Relaxed point defects in Ru4PoTe7 (R3)

Each is one defect in a periodic cell, named by the atoms that it adds and removes. Nearby atoms may have rearranged, and its site needn't be the most stable one. Unless it was free, the lattice is the bulk crystal's, which may come from another functional.

One Ru vacancy (Po4Ru15Te28, charge +2), relaxed in r2SCAN+rVV10:
47
Lattice="0 0 11.0962 0 10.5625 3.6987 -9.1474 -5.2813 3.6987" pbc="T T T"
Te -0.032 5.306 3.293
Ru -6.837 -1.364 3.695
Ru -2.31 -1.323 3.684
Ru -4.557 2.637 3.702
Ru -2.253 6.579 3.693
Ru 0 10.553 3.704
Te -7.976 -3.33 4.994
Te -3.415 0.656 5.068
Te -3.439 4.646 5.066
Te -5.732 -0.686 6.022
Te -6.857 5.289 6.011
Te -1.156 7.253 6.032
Te -1.139 3.325 6.094
Te -4.558 7.912 6.987
Ru -4.593 -2.643 7.418
Ru -6.919 1.263 7.386
Ru -2.229 1.311 7.372
Ru -4.574 5.323 7.381
Ru -0.004 5.281 7.412
Po -9.122 -5.225 7.777
Po -4.587 2.642 7.8
Te -6.811 -2.677 8.838
Te -3.437 -0.634 8.766
Te -7.999 3.289 8.768
Te -2.306 5.278 8.781
Te -6.864 0.029 9.725
Te -1.154 1.957 9.716
Te -5.691 5.912 9.723
Te -2.285 7.957 9.711
Te 0 10.553 10.638
Te -4.588 2.624 10.662
Ru -4.583 0.043 11.079
Ru -6.829 3.939 11.079
Ru -2.333 3.928 11.083
Ru -0.007 7.966 11.08
Po -4.574 -2.63 11.522
Po -0.006 5.269 11.53
Te -7.998 -1.99 12.471
Te -2.307 -0.027 12.465
Te -8.001 2.008 12.469
Te -3.426 5.939 12.469
Te -5.704 0.642 13.417
Te -2.353 2.667 13.353
Te -5.726 4.593 13.415
Te -1.14 8.57 13.41
Ru -6.898 6.566 14.778
Te -6.881 2.614 16.172

One Ru vacancy (Po4Ru15Te28, charge +4), relaxed in r2SCAN+rVV10:
47
Lattice="0 0 11.0962 0 10.5625 3.6987 -9.1474 -5.2813 3.6987" pbc="T T T"
Te -0.051 5.45 3.28
Ru -6.858 -1.362 3.719
Ru -2.31 -1.304 3.681
Ru -4.55 2.638 3.701
Ru -2.27 6.575 3.708
Ru 0 10.552 3.695
Te -7.965 -3.389 4.959
Te -3.419 0.666 5.066
Te -3.458 4.657 5.07
Te -5.732 -0.689 6.027
Te -6.853 5.27 6.003
Te -1.161 7.258 6.041
Te -1.142 3.36 6.116
Te -4.564 7.907 6.992
Ru -4.604 -2.645 7.417
Ru -6.926 1.252 7.393
Ru -2.214 1.306 7.353
Ru -4.574 5.325 7.382
Ru -0.007 5.284 7.416
Po -4.578 2.651 7.796
Te -3.455 -0.632 8.764
Te -7.998 3.287 8.76
Te -2.308 5.291 8.786
Te -6.822 -2.691 8.851
Te -6.871 0.018 9.738
Te -1.158 1.963 9.712
Te -5.666 5.897 9.722
Te -2.288 7.963 9.713
Te -4.574 2.607 10.658
Ru -4.582 0.042 11.081
Ru -6.804 3.942 11.061
Ru -2.342 3.936 11.084
Ru -0.007 7.971 11.078
Po -4.584 -2.615 11.528
Po -9.09 5.199 11.476
Po -0.022 5.263 11.512
Te -8.002 -1.993 12.478
Te -2.303 -0.017 12.455
Te -7.989 1.989 12.488
Te -3.438 5.947 12.476
Te -5.687 0.639 13.421
Te -2.341 2.677 13.351
Te -5.717 4.586 13.413
Te -1.156 8.589 13.389
Te -9.13 5.284 14.354
Ru -6.888 6.559 14.784
Te -6.877 2.605 16.168

One Ru vacancy (Po4Ru15Te28, charge -2), loosely relaxed in r2SCAN+rVV10:
47
Lattice="0 0 11.0962 0 10.5625 3.6987 -9.1474 -5.2813 3.6987" pbc="T T T"
Te -0.018 5.233 3.331
Ru -6.811 -1.361 3.676
Ru -2.245 6.584 3.675
Te -8.035 -3.293 5.024
Te -3.411 0.672 5.064
Te -3.399 4.624 5.07
Te -5.745 -0.693 6.026
Te -1.165 7.248 6.022
Te -1.097 3.279 6.07
Te -4.554 7.918 6.977
Ru -6.909 1.303 7.38
Ru -2.268 1.298 7.397
Ru -4.575 5.328 7.383
Ru -0.021 5.293 7.423
Ru -2.302 9.222 7.393
Po -9.123 -5.18 7.753
Po -4.584 2.651 7.81
Te -6.86 -2.705 8.796
Te -3.428 -0.654 8.767
Te -7.996 3.298 8.77
Te -2.302 5.267 8.774
Te -6.876 -0.007 9.702
Te -1.164 1.952 9.715
Te -5.733 5.926 9.716
Te -2.283 7.954 9.705
Te -4.58 2.626 10.677
Ru -4.583 0.042 11.08
Ru -6.841 3.923 11.091
Ru -2.344 3.928 11.059
Ru -4.558 7.92 11.107
Ru -0.004 7.965 11.084
Po -4.576 -2.632 11.508
Po -0.007 5.272 11.554
Te -7.992 -1.976 12.472
Te -2.295 0.006 12.479
Te -8.014 1.998 12.472
Te -3.417 5.943 12.457
Te -5.71 0.641 13.421
Te -2.3 2.698 13.389
Te -5.743 4.597 13.425
Te -1.127 8.561 13.42
Te -9.141 5.281 14.331
Ru -4.593 2.633 14.782
Ru -6.883 6.58 14.807
Te -6.875 2.619 16.18
Te -6.863 5.304 17.109
Ru -9.132 5.262 18.475

One Ru vacancy (Po4Ru15Te28, charge +3, atomic moments summing to 0.8 μB), relaxed in r2SCAN+rVV10:
47
Lattice="0 0 11.0962 0 10.5625 3.6987 -9.1474 -5.2813 3.6987" pbc="T T T"
Te -0.046 5.382 3.284
Ru -6.842 -1.363 3.702
Ru -2.312 -1.317 3.684
Ru -4.554 2.638 3.705
Ru -2.264 6.578 3.7
Ru -0.001 10.549 3.698
Te -7.973 -3.357 4.97
Te -3.416 0.661 5.065
Te -3.449 4.654 5.068
Te -5.735 -0.687 6.023
Te -6.854 5.278 6.008
Te -1.159 7.256 6.037
Te -1.141 3.351 6.109
Te -4.559 7.908 6.99
Ru -4.598 -2.643 7.412
Ru -6.924 1.255 7.392
Ru -2.218 1.308 7.359
Ru -4.574 5.322 7.382
Ru -0.005 5.281 7.414
Po -4.583 2.646 7.799
Te -6.814 -2.687 8.845
Te -3.448 -0.633 8.766
Te -7.998 3.288 8.766
Te -2.308 5.284 8.784
Te -6.865 0.024 9.735
Te -1.155 1.959 9.715
Te -5.685 5.905 9.721
Te -2.282 7.959 9.712
Te -4.58 2.618 10.661
Ru -4.582 0.044 11.083
Ru -6.817 3.937 11.072
Ru -2.334 3.932 11.083
Ru -0.005 7.969 11.081
Po -4.578 -2.621 11.526
Po -9.103 5.277 11.471
Po -0.01 5.264 11.518
Te -7.999 -1.993 12.475
Te -2.304 -0.022 12.463
Te -7.996 2 12.48
Te -3.434 5.943 12.471
Te -5.696 0.642 13.421
Te -2.35 2.67 13.353
Te -5.722 4.587 13.415
Te -1.151 8.579 13.398
Te -9.136 5.277 14.342
Ru -6.891 6.562 14.782
Te -6.879 2.607 16.172

One Ru vacancy (Po4Ru15Te28, charge +1, atomic moments summing to 0.8 μB), loosely relaxed in r2SCAN+rVV10:
47
Lattice="0 0 11.0962 0 10.5625 3.6987 -9.1474 -5.2813 3.6987" pbc="T T T"
Te -0.034 5.273 3.294
Ru -6.82 -1.364 3.684
Ru -2.296 -1.317 3.69
Ru -4.57 2.64 3.696
Ru -2.246 6.564 3.693
Te -7.988 -3.324 5.005
Te -3.422 0.661 5.063
Te -3.432 4.636 5.078
Te -5.74 -0.692 6.026
Te -1.155 7.253 6.029
Te -1.127 3.315 6.077
Te -4.545 7.913 6.987
Ru -4.581 -2.642 7.419
Ru -6.933 1.264 7.381
Ru -2.24 1.303 7.373
Ru -4.578 5.32 7.388
Ru -0.007 5.286 7.415
Po -9.113 -5.196 7.777
Po -4.592 2.634 7.806
Te -6.826 -2.684 8.819
Te -3.432 -0.638 8.767
Te -8.002 3.299 8.766
Te -2.304 5.27 8.776
Te -6.867 0.018 9.72
Te -1.162 1.96 9.709
Te -5.702 5.919 9.722
Te -2.287 7.954 9.709
Te -4.585 2.628 10.669
Ru -4.583 0.043 11.078
Ru -6.835 3.937 11.081
Ru -2.332 3.928 11.079
Ru -0.012 7.961 11.083
Po -4.567 -2.633 11.52
Po -0.001 5.258 11.53
Te -7.995 -1.983 12.472
Te -2.302 -0.007 12.47
Te -8.005 2.003 12.472
Te -3.428 5.939 12.468
Te -5.703 0.643 13.418
Te -2.336 2.683 13.374
Te -5.736 4.597 13.419
Te -1.139 8.564 13.418
Te -9.138 5.276 14.341
Ru -6.895 6.577 14.787
Ru 0.001 10.552 14.783
Te -6.881 2.617 16.171
Te -6.858 5.296 17.109

One Ru vacancy (Po4Ru15Te28, charge +5, atomic moments summing to 0.8 μB), relaxed in r2SCAN+rVV10:
47
Lattice="0 0 11.0962 0 10.5625 3.6987 -9.1474 -5.2813 3.6987" pbc="T T T"
Te -0.049 5.463 3.284
Ru -6.856 -1.36 3.719
Ru -2.314 -1.309 3.682
Ru -4.545 2.635 3.698
Ru -2.275 6.573 3.708
Ru -0.001 10.551 3.696
Te -7.966 -3.389 4.964
Te -3.418 0.656 5.072
Te -3.453 4.657 5.074
Te -5.733 -0.681 6.022
Te -6.846 5.273 6.006
Te -1.163 7.257 6.041
Te -1.147 3.359 6.119
Te -4.569 7.904 6.998
Ru -4.603 -2.642 7.418
Ru -6.923 1.257 7.389
Ru -2.214 1.303 7.355
Ru -4.574 5.326 7.381
Ru -0.005 5.282 7.412
Po -4.575 2.653 7.789
Te -3.45 -0.627 8.763
Te -7.995 3.288 8.758
Te -2.313 5.291 8.783
Te -6.741 -2.682 8.882
Te -6.868 0.03 9.741
Te -1.154 1.962 9.712
Te -5.67 5.896 9.719
Te -2.287 7.958 9.717
Te -4.575 2.607 10.642
Ru -4.579 0.045 11.08
Ru -6.8 3.943 11.063
Ru -2.328 3.935 11.091
Ru -0.007 7.969 11.077
Po -4.583 -2.61 11.541
Po -9.094 5.18 11.472
Po -0.01 5.269 11.514
Te -8.005 -1.988 12.479
Te -2.303 -0.028 12.453
Te -7.987 1.987 12.488
Te -3.433 5.949 12.478
Te -2.42 2.672 13.316
Te -5.69 0.634 13.422
Te -5.722 4.586 13.411
Te -1.159 8.588 13.39
Te -9.145 5.274 14.355
Ru -6.91 6.562 14.773
Te -6.878 2.61 16.164

One Ru vacancy (Po4Ru15Te28, charge -1, atomic moments summing to 0.9 μB), relaxed in r2SCAN+rVV10:
47
Lattice="0 0 11.0962 0 10.5625 3.6987 -9.1474 -5.2813 3.6987" pbc="T T T"
Te -0.035 5.255 3.309
Ru -6.812 -1.353 3.676
Ru -2.305 -1.329 3.69
Ru -2.253 6.582 3.686
Te -8.014 -3.31 5.017
Te -3.407 0.671 5.067
Te -3.411 4.629 5.074
Te -5.731 -0.694 6.022
Te -6.86 5.289 6.02
Te -1.159 7.249 6.028
Te -1.112 3.302 6.072
Te -4.555 7.914 6.98
Ru -6.918 1.273 7.382
Ru -2.259 1.302 7.397
Ru -4.572 5.324 7.383
Ru -0.01 5.297 7.431
Po -9.119 -5.186 7.763
Po -4.591 2.643 7.806
Te -6.849 -2.712 8.804
Te -3.429 -0.646 8.77
Te -7.996 3.292 8.769
Te -2.3 5.276 8.773
Te -6.872 -0.012 9.71
Te -1.161 1.953 9.717
Te -5.716 5.935 9.71
Te -2.286 7.959 9.708
Te -4.586 2.624 10.672
Ru -4.582 0.041 11.082
Ru -6.832 3.943 11.082
Ru -2.344 3.93 11.058
Ru -4.562 7.923 11.118
Ru -0.003 7.963 11.078
Po -4.581 -2.634 11.513
Po -0.012 5.261 11.537
Te -7.992 -1.982 12.473
Te -2.295 0.012 12.479
Te -8.005 2.013 12.463
Te -3.421 5.942 12.462
Te -5.708 0.648 13.418
Te -2.321 2.704 13.385
Te -5.737 4.593 13.425
Te -1.131 8.558 13.413
Te -9.143 5.282 14.333
Ru -4.589 2.633 14.793
Ru -6.892 6.567 14.809
Te -6.879 2.609 16.178
Ru -9.138 5.255 18.473

One Po vacancy (Po3Ru16Te28, charge +2), relaxed in r2SCAN+rVV10:
47
Lattice="0 0 11.0962 0 10.5625 3.6987 -9.1474 -5.2813 3.6987" pbc="T T T"
Ru 0 0.005 0.032
Te -2.261 -0.001 1.434
Te -0.006 5.288 3.271
Ru -6.8 -1.339 3.686
Ru -4.568 2.647 3.721
Ru -0.024 2.771 3.694
Ru -2.242 6.578 3.678
Te -3.398 0.657 5.045
Te -8.013 -3.309 5.118
Te -3.434 4.645 5.073
Te -5.712 -0.677 6.03
Te -1.114 3.336 6.017
Te -1.168 7.221 6.025
Te -0.004 -0.001 6.973
Te -4.574 7.911 6.98
Ru -2.182 1.275 7.335
Ru -6.911 1.281 7.382
Ru -4.575 5.34 7.371
Ru -0.003 5.281 7.415
Ru -2.372 9.15 7.395
Po -4.579 2.644 7.797
Te -6.881 -2.657 8.745
Te -3.423 -0.635 8.766
Te -8.015 3.329 8.815
Te -2.3 5.258 8.783
Te -6.871 0.019 9.716
Te -1.142 1.959 9.736
Te -5.673 5.928 9.729
Te -2.334 7.929 9.708
Te -4.564 2.64 10.679
Ru -0.017 8.033 11.002
Ru -4.586 0.066 11.09
Ru -6.735 3.925 11.091
Ru -2.333 3.932 11.074
Ru -4.57 7.922 11.117
Po -4.577 -2.633 11.498
Te -8.002 2.013 12.433
Te -7.993 -1.986 12.461
Te -3.408 5.948 12.473
Te -5.698 0.652 13.431
Te -2.294 2.692 13.415
Te -5.694 4.571 13.417
Te -1.127 8.586 13.427
Ru -6.954 6.528 14.719
Po -9.142 0.009 15.188
Te -6.881 2.634 16.169
Te -6.877 5.303 17.116

One Po vacancy (Po3Ru16Te28, charge +1, atomic moments summing to 0.8 μB), relaxed in r2SCAN+rVV10:
47
Lattice="0 0 11.0962 0 10.5625 3.6987 -9.1474 -5.2813 3.6987" pbc="T T T"
Te -2.253 -0.007 1.434
Te -0.005 5.285 3.269
Ru -9.145 -5.277 3.719
Ru -6.801 -1.347 3.693
Ru -4.574 2.642 3.719
Ru -0.03 2.767 3.706
Ru -2.241 6.576 3.679
Te -8.02 -3.315 5.124
Te -3.401 0.659 5.052
Te -3.439 4.645 5.072
Te -5.716 -0.671 6.034
Te -1.125 3.33 6.03
Te -1.169 7.22 6.026
Te -4.57 7.907 6.981
Ru -2.224 1.293 7.34
Ru -4.572 -2.635 7.417
Ru -6.914 1.287 7.393
Ru -4.574 5.336 7.379
Ru 0 5.281 7.413
Ru -2.369 9.149 7.407
Po -4.585 2.646 7.802
Te -6.882 -2.661 8.755
Te -3.422 -0.626 8.768
Te -8.015 3.338 8.819
Te -2.297 5.257 8.785
Te -6.866 0.019 9.72
Te -1.144 1.948 9.712
Te -5.673 5.929 9.733
Te -2.322 7.925 9.721
Te 0 10.559 10.517
Te -4.565 2.643 10.682
Ru -0.012 7.985 11.031
Ru -4.58 0.068 11.103
Ru -6.737 3.933 11.105
Ru -2.328 3.93 11.076
Po -4.566 -2.628 11.498
Te -8.011 2.019 12.442
Te -7.989 -1.989 12.462
Te -3.406 5.95 12.47
Te -5.709 0.651 13.434
Te -2.295 2.689 13.418
Te -5.694 4.585 13.429
Te -1.117 8.588 13.409
Ru -6.913 6.562 14.734
Po -9.141 -0.003 15.182
Te -6.889 2.631 16.174
Te -6.879 5.311 17.098

One Te vacancy (Po4Ru16Te27, charge +2), relaxed in r2SCAN+rVV10:
47
Lattice="0 0 11.0962 0 10.5625 3.6987 -9.1474 -5.2813 3.6987" pbc="T T T"
Te -2.288 -0.034 1.379
Te -2.296 2.648 2.346
Te -4.624 -2.638 3.258
Te -0.012 5.283 3.258
Ru -6.825 -1.325 3.691
Ru -4.565 2.628 3.706
Ru -0.015 2.695 3.669
Ru -2.251 6.587 3.692
Po -0.014 0.003 4.111
Te -3.449 4.651 5.047
Te -7.992 -3.274 5.072
Te -3.42 0.665 5.097
Te -5.728 -0.682 6.031
Te -1.145 7.204 6.027
Te -1.144 3.324 6.06
Te -0.01 0.014 6.975
Ru -4.671 5.361 7.299
Ru -6.909 1.292 7.406
Ru -2.251 1.327 7.403
Ru -9.123 5.276 7.404
Ru -2.337 9.123 7.425
Po -4.548 2.7 7.844
Te -6.873 -2.665 8.768
Te -3.414 -0.624 8.776
Te -7.987 3.31 8.778
Te -6.835 0.026 9.713
Te -1.166 2.005 9.725
Te -5.687 5.909 9.707
Te -2.29 7.996 9.732
Te -4.586 2.621 10.717
Ru -0.057 7.949 11.021
Ru -9.01 0.007 11.069
Ru -4.583 0.041 11.076
Ru -6.817 3.953 11.098
Ru -4.5 7.887 11.061
Ru -2.358 3.872 11.21
Po -4.574 -2.624 11.498
Po -0.033 5.263 11.472
Te -7.964 2.008 12.434
Te -7.956 -1.972 12.466
Te -3.406 5.912 12.513
Te -5.693 0.65 13.433
Te -5.739 4.606 13.433
Te -1.13 8.566 13.416
Ru -6.897 6.564 14.787
Te -6.87 2.613 16.172
Te -6.875 5.316 17.092

One Te vacancy (Po4Ru16Te27, charge +1, atomic moments summing to 0.8 μB), relaxed in r2SCAN+rVV10:
47
Lattice="0 0 11.0962 0 10.5625 3.6987 -9.1474 -5.2813 3.6987" pbc="T T T"
Te -2.298 2.65 2.343
Te -4.614 -2.626 3.255
Te -0.007 5.288 3.261
Ru -6.827 -1.327 3.692
Ru -4.564 2.633 3.713
Ru -0.013 2.701 3.671
Ru -2.249 6.588 3.69
Po -0.019 0.008 4.109
Te -7.994 -3.273 5.072
Te -3.408 0.647 5.094
Te -6.861 2.618 5.086
Te -3.445 4.655 5.05
Te -5.726 -0.683 6.036
Te -1.158 7.215 6.038
Te -1.142 3.325 6.061
Ru -4.662 5.371 7.308
Ru -6.901 1.3 7.409
Ru -2.243 1.321 7.399
Ru -9.13 5.28 7.403
Ru -2.337 9.168 7.387
Po -4.538 2.699 7.838
Te -6.88 -2.661 8.774
Te -3.419 -0.634 8.756
Te -7.997 3.309 8.778
Te -6.838 0.024 9.716
Te -1.168 2.01 9.724
Te -5.686 5.923 9.715
Te -2.285 7.849 9.681
Te -4.586 2.624 10.71
Te -0.015 10.55 10.672
Ru -9.017 0.017 11.079
Ru -4.58 0.043 11.077
Ru -6.82 3.954 11.091
Ru -4.547 7.892 11.091
Ru -0.005 7.946 11.059
Ru -2.363 3.885 11.203
Po -4.576 -2.625 11.496
Po -0.033 5.271 11.475
Te -7.961 2.012 12.447
Te -7.959 -1.969 12.467
Te -2.292 -0.031 12.468
Te -3.418 5.924 12.509
Te -5.688 0.651 13.436
Te -5.742 4.602 13.432
Te -1.127 8.568 13.408
Ru -6.903 6.568 14.787
Te -6.872 5.318 17.097

One interstitial Ru atom (Po4Ru17Te28, charge +2), relaxed in r2SCAN+rVV10:
49
Lattice="0 0 11.0962 0 10.5625 3.6987 -9.1474 -5.2813 3.6987" pbc="T T T"
Te -2.554 -0.009 1.558
Ru -6.814 -1.329 3.668
Ru -4.555 2.656 3.717
Ru -0.013 2.661 3.68
Ru -2.22 6.557 3.703
Po -0.015 0 4.127
Te -7.977 -3.26 5.055
Te -3.426 0.663 5.099
Te -6.819 2.605 5.063
Te -3.415 4.641 5.076
Te -5.773 -0.688 5.977
Te -1.129 3.277 6.023
Te -6.748 5.289 5.991
Te -1.16 7.253 6.026
Te -9.137 -0.05 6.983
Te -4.574 7.911 6.974
Ru -4.62 -2.66 7.386
Ru -6.904 1.282 7.374
Ru -8.86 5.215 7.408
Ru -4.54 5.337 7.381
Ru -2.339 9.208 7.424
Ru -2.261 1.286 7.465
Po -4.583 2.669 7.823
Te -3.748 -0.619 8.627
Te -6.903 -2.691 8.77
Te -7.905 3.262 8.803
Te -2.293 5.319 8.782
Te -6.921 0.016 9.686
Te -1.164 2.231 9.652
Te -5.687 5.916 9.715
Te -2.287 7.957 9.744
Ru -1.988 -0.043 10.226
Te -4.597 2.669 10.689
Te -0.002 10.546 10.707
Ru -9.146 0.008 11.098
Ru -4.661 0.082 11.071
Ru -6.824 3.954 11.098
Ru -2.346 3.993 11.095
Te -7.886 -1.929 12.427
Te -8.022 2.019 12.445
Te -3.433 5.966 12.49
Te -5.735 0.685 13.439
Te -2.295 2.721 13.417
Te -5.73 4.61 13.431
Te -0.867 8.351 13.462
Ru -9.13 2.662 14.774
Ru -6.901 6.574 14.796
Po -9.145 0.002 15.206
Po -4.569 7.915 15.191

One interstitial Ru atom (Po4Ru17Te28, charge +4), loosely relaxed in r2SCAN+rVV10:
49
Lattice="0 0 11.0962 0 10.5625 3.6987 -9.1474 -5.2813 3.6987" pbc="T T T"
Te -4.581 -2.646 3.241
Te -0.002 5.24 3.28
Ru -2.365 -1.34 3.681
Ru -4.566 2.622 3.697
Ru -0.009 2.654 3.67
Ru -2.241 6.577 3.662
Te -3.431 4.636 5.047
Te -8.002 -3.285 5.056
Te -3.376 0.694 5.065
Te -5.749 -0.615 5.882
Te -1.133 3.306 6.004
Te -1.211 7.257 6.026
Ru -6.877 1.258 7.439
Ru -2.182 1.335 7.37
Ru -9.131 5.268 7.402
Ru -4.59 5.331 7.353
Ru -0.079 5.314 7.453
Po -4.539 2.67 7.79
Po -0.042 10.532 7.797
Ru -5.548 -0.835 8.484
Te -6.962 -2.907 8.719
Te -3.111 -0.52 8.847
Te -8.021 3.33 8.782
Te -2.339 5.243 8.783
Te -1.118 1.996 9.732
Te -5.719 5.862 9.669
Te -2.265 7.943 9.709
Te -7.076 0.355 9.942
Te -4.554 2.669 10.659
Ru -4.618 0.07 10.972
Ru -6.838 3.913 11.078
Ru -2.322 3.934 11.077
Ru -4.552 7.779 11.063
Po -4.574 -2.639 11.468
Po 0 5.275 11.507
Te -7.989 -1.986 12.448
Te -2.316 -0.025 12.463
Te -8.041 2.042 12.54
Te -3.405 5.883 12.463
Te -5.716 0.656 13.41
Te -2.294 2.654 13.396
Te -5.727 4.57 13.419
Te -1.01 8.486 13.466
Te -9.12 5.268 14.368
Ru -6.829 -1.35 14.742
Ru -9.142 2.679 14.811
Ru -6.897 6.558 14.774
Te -6.855 2.642 16.173
Te -6.866 5.303 17.113

One interstitial Ru atom (Po4Ru17Te28, charge +3, atomic moments summing to 0.9 μB), loosely relaxed in r2SCAN+rVV10:
49
Lattice="0 0 11.0962 0 10.5625 3.6987 -9.1474 -5.2813 3.6987" pbc="T T T"
Te -2.514 0.001 1.574
Ru -6.806 -1.334 3.663
Ru -4.555 2.659 3.724
Ru -0.016 2.655 3.683
Ru -2.219 6.548 3.702
Te -7.975 -3.258 5.055
Te -3.428 0.663 5.1
Te -6.83 2.616 5.068
Te -3.419 4.636 5.088
Te -5.776 -0.686 5.967
Te -1.127 3.279 6.024
Te -6.77 5.294 6.003
Te -1.162 7.25 6.026
Te -9.13 -0.052 6.979
Te -4.565 7.906 6.981
Ru -4.628 -2.668 7.381
Ru -6.901 1.286 7.37
Ru -8.907 5.219 7.422
Ru -4.556 5.332 7.388
Ru -2.33 9.21 7.431
Ru -2.27 1.278 7.48
Po -4.586 2.671 7.828
Po -0.002 10.557 7.834
Te -3.784 -0.617 8.587
Te -6.905 -2.688 8.774
Te -7.918 3.258 8.806
Te -2.295 5.324 8.775
Te -1.131 2.261 9.63
Te -6.915 0.019 9.681
Te -5.696 5.905 9.722
Te -2.29 7.955 9.745
Ru -2.03 0.006 10.179
Te -4.586 2.662 10.69
Te -0.001 10.548 10.713
Ru -9.135 0.007 11.098
Ru -4.612 0.051 11.057
Ru -6.82 3.939 11.099
Ru -2.339 3.988 11.094
Te -7.866 -1.925 12.421
Te -8.017 2.013 12.455
Te -3.435 5.962 12.483
Te -5.724 0.685 13.438
Te -2.299 2.724 13.419
Te -5.726 4.608 13.426
Te -0.897 8.365 13.468
Ru -9.14 2.669 14.784
Ru -6.898 6.574 14.796
Po -9.139 0.003 15.205
Po -4.555 7.895 15.203

One interstitial Ru atom (Po4Ru17Te28, charge +1, atomic moments summing to 0.9 μB), loosely relaxed in r2SCAN+rVV10:
49
Lattice="0 0 11.0962 0 10.5625 3.6987 -9.1474 -5.2813 3.6987" pbc="T T T"
Te -2.556 -0.01 1.551
Ru -6.804 -1.332 3.665
Ru -2.334 -1.342 3.736
Ru -4.561 2.661 3.719
Ru -0.01 2.661 3.671
Ru -2.224 6.551 3.709
Te -7.975 -3.275 5.036
Te -3.428 0.675 5.106
Te -6.824 2.604 5.065
Te -3.423 4.648 5.082
Te -5.775 -0.694 5.973
Te -1.125 3.274 6.021
Te -6.751 5.3 5.988
Te -1.166 7.263 6.027
Te -9.131 -0.043 6.99
Te -4.561 7.91 6.978
Ru -4.625 -2.669 7.379
Ru -6.892 1.279 7.381
Ru -8.864 5.227 7.39
Ru -4.548 5.337 7.388
Ru -0.005 5.293 7.389
Ru -2.257 1.297 7.463
Po -4.575 2.675 7.828
Te -3.769 -0.615 8.602
Te -6.906 -2.694 8.763
Te -7.91 3.275 8.793
Te -2.293 5.307 8.784
Te -6.924 0.02 9.686
Te -1.134 2.185 9.703
Te -5.69 5.906 9.723
Te -2.291 7.953 9.744
Ru -2.045 -0.051 10.214
Te -4.58 2.666 10.695
Te -0.01 10.549 10.705
Ru -4.679 0.078 11.072
Ru -6.814 3.932 11.096
Ru -2.326 3.998 11.108
Po -9.143 5.28 11.518
Te -7.89 -1.924 12.42
Te -8.021 2.013 12.445
Te -3.432 5.972 12.492
Te -5.729 0.685 13.444
Te -2.294 2.727 13.428
Te -5.733 4.607 13.43
Te -0.863 8.37 13.469
Ru -9.128 2.667 14.761
Ru -6.902 6.572 14.788
Po -9.129 0.01 15.21
Po -4.573 7.913 15.192

One interstitial Ru atom (Po4Ru17Te28, charge +5, atomic moments summing to 0.9 μB), loosely relaxed in r2SCAN+rVV10:
49
Lattice="0 0 11.0962 0 10.5625 3.6987 -9.1474 -5.2813 3.6987" pbc="T T T"
Te -4.581 -2.639 3.247
Te -0.001 5.237 3.274
Ru -2.361 -1.342 3.675
Ru -4.563 2.618 3.697
Ru -0.006 2.658 3.676
Te -8.008 -3.285 5.054
Te -3.363 0.695 5.06
Te -3.429 4.627 5.051
Te -5.73 -0.612 5.873
Te -1.122 3.317 6.01
Te -1.218 7.256 6.023
Ru -6.865 1.252 7.449
Ru -2.184 1.34 7.362
Ru -9.133 5.262 7.388
Ru -4.589 5.338 7.359
Ru -0.08 5.324 7.463
Po -4.535 2.676 7.792
Po -0.039 10.528 7.793
Ru -5.587 -0.823 8.497
Te -6.952 -2.928 8.722
Te -3.125 -0.54 8.798
Te -8.029 3.334 8.784
Te -2.341 5.244 8.791
Te -1.118 1.99 9.725
Te -5.724 5.87 9.674
Te -2.262 7.948 9.707
Te -7.087 0.388 9.965
Te -4.549 2.672 10.668
Ru -4.629 0.063 10.949
Ru -6.832 3.9 11.077
Ru -2.314 3.927 11.081
Ru -4.549 7.791 11.069
Ru -0.002 7.969 11.12
Te -7.991 -1.982 12.451
Te -2.317 -0.03 12.454
Te -3.407 5.875 12.457
Te -8.038 2.051 12.556
Te -5.706 0.657 13.409
Te -2.292 2.646 13.396
Te -5.725 4.565 13.427
Te -1.021 8.482 13.471
Te -9.124 5.267 14.366
Ru -6.829 -1.345 14.745
Ru -6.903 6.553 14.77
Ru -2.24 6.572 14.754
Po -9.146 0.002 15.201
Po -4.568 7.901 15.171
Te -6.854 2.643 16.176
Te -6.861 5.305 17.113

One interstitial Po atom (Po5Ru16Te28, charge +2), loosely relaxed in r2SCAN+rVV10:
49
Lattice="0 0 11.0962 0 10.5625 3.6987 -9.1474 -5.2813 3.6987" pbc="T T T"
Te -2.253 -0.084 1.371
Te -2.222 2.573 2.344
Te -0.005 5.15 3.296
Ru -6.744 -1.425 3.705
Ru -4.56 2.529 3.664
Ru -2.205 6.523 3.669
Te -3.724 4.733 4.729
Te -7.924 -3.381 4.994
Te -3.384 0.626 5.055
Te -6.841 2.494 5.082
Te -5.677 -0.763 6.03
Te -0.168 2.76 6.006
Te -6.827 5.207 6.024
Te -1.15 7.152 6.039
Te -2.344 3.85 6.885
Te -4.517 7.842 6.997
Ru -9.015 -2.728 7.26
Ru -6.933 1.147 7.408
Ru -2.281 1.285 7.403
Ru -9.095 5.177 7.385
Ru -2.279 9.157 7.363
Ru -4.58 5.262 7.463
Po -4.763 2.497 7.938
Te -6.614 -2.804 8.698
Te -3.389 -0.682 8.781
Te -7.999 3.189 8.767
Te -2.27 5.438 9.102
Te -6.823 -0.085 9.726
Te -5.667 5.841 9.748
Te -1.115 1.883 9.757
Te -2.197 8.127 9.773
Te -4.515 2.564 10.765
Ru -9.144 -0.103 11.136
Ru -4.539 -0.002 11.094
Ru -6.796 3.831 11.065
Ru -2.273 3.862 11.147
Ru -4.459 7.86 11.09
Po -9.087 5.171 11.448
Te -7.885 -2.056 12.547
Te -7.966 1.893 12.468
Te -3.356 5.88 12.465
Te -5.654 0.543 13.419
Te -5.729 4.506 13.366
Te -1.071 8.477 13.425
Po -9.072 5.124 14.442
Ru -9.084 2.523 14.81
Ru -6.78 6.5 14.794
Po -4.512 7.916 15.207
Po -9.068 -0.115 15.254
